V4RhAu3 (I4/mmm)

This crystal was modelled from TaRh (P4/mmm; itself a constructed crystal) by replacing 75% of the Rh by Au in an ordered pattern, then replacing Ta by V.

Structure relaxed by PBEsol in a DFT program. Relaxed separately: the hybrid HSE06, the machine-learned potential SevenNet-0 and r2SCAN.

Computing times, on virtual CPUs of a shared AMD EPYC server
Method | k-points | One run
PBEsol | 9×9×9 | 50 s on 1 CPU
r2SCAN | 9×9×9 | 40 s on 1 CPU
HSE06 | 7×7×7 | 31 s on 8 CPUs
HSE12 | 7×7×7 | 32 s on 8 CPUs
SevenNet-0 | n/a | under 1 s on 1 CPU
PBEsol+DMFT (w2dynamics) | 8×8×8 | not given
One run is the wall time to compute the 8-atom cell from scratch, at fixed geometry with those k-points, plus any analysis of its bands, orbitals and charges, which differs between methods. DMFT's k-points and times are for primitive cells, which can have fewer atoms, and one run covers its bands and all the iterations of its loop.

HSE06 tends to make a metal's bands too wide and its moments too large, so a GGA is often nearer to measurement. The density of states is a broadened average over interpolated bands, and can be 20% or more from the value at the Fermi level itself. A review of the runs doubts the formation energy, density of states, highest phonon at Γ and volume per atom from HSE06 and HSE12, as a missing or small moment may come from starting with too little spin, or none.

The crystal is tetragonal (I4/mmm). Its primitive cell in extended XYZ format, in Å:
8
Lattice="2.6934 2.6934 3.9604 -2.6934 2.6934 -3.9604 -2.6934 -2.6934 3.9604" pbc="T T T"
Au 1.347 1.347 1.98
Au -1.347 1.347 1.98
Au -1.347 -1.347 1.98
Rh -1.347 1.347 -1.98
V 0 0 0
V -2.693 0 0
V 0 0 3.96
V 0 2.693 0

Property | PBEsol | HSE06 | SevenNet-0 | r2SCAN
Formation energy (eV/atom) | −0.094 | −0.062 | −0.034 | −0.079
Volume per atom (Å³) | 14.36 | 14.50 | 15.21 | 14.64
Bulk modulus (GPa) | 221 | n/a | 164 | 214
Density of states at E_F (states/eV per atom) | 0.96 | 0.52 | n/a | 0.88
Shear modulus (GPa) | 107 | n/a | 38 | 101
Debye temperature from elasticity (K) | 393 | n/a | 241 | 383
Highest phonon at Γ (cm⁻¹) | 256 | 260 | 188 | 253

It has no band gap in PBEsol, and the states at the Fermi level are mainly V d. It has none in HSE06 or HSE12 either. Dynamical mean-field theory (PBEsol+DMFT in w2dynamics; U = 4.5 eV and J = 0.67 eV on Rh d; U = 4.9 eV and J = 0.64 eV on V d) describes the paramagnet at 600 K. Such results depend on U and J. The paramagnet is a Fermi liquid. It has a mass enhancement of 1.6 and no large unscreened d moment.

At 0 K, PBEsol finds no imaginary vibration at the zone centre, though HSE06 finds a vibration that is very soft or unstable.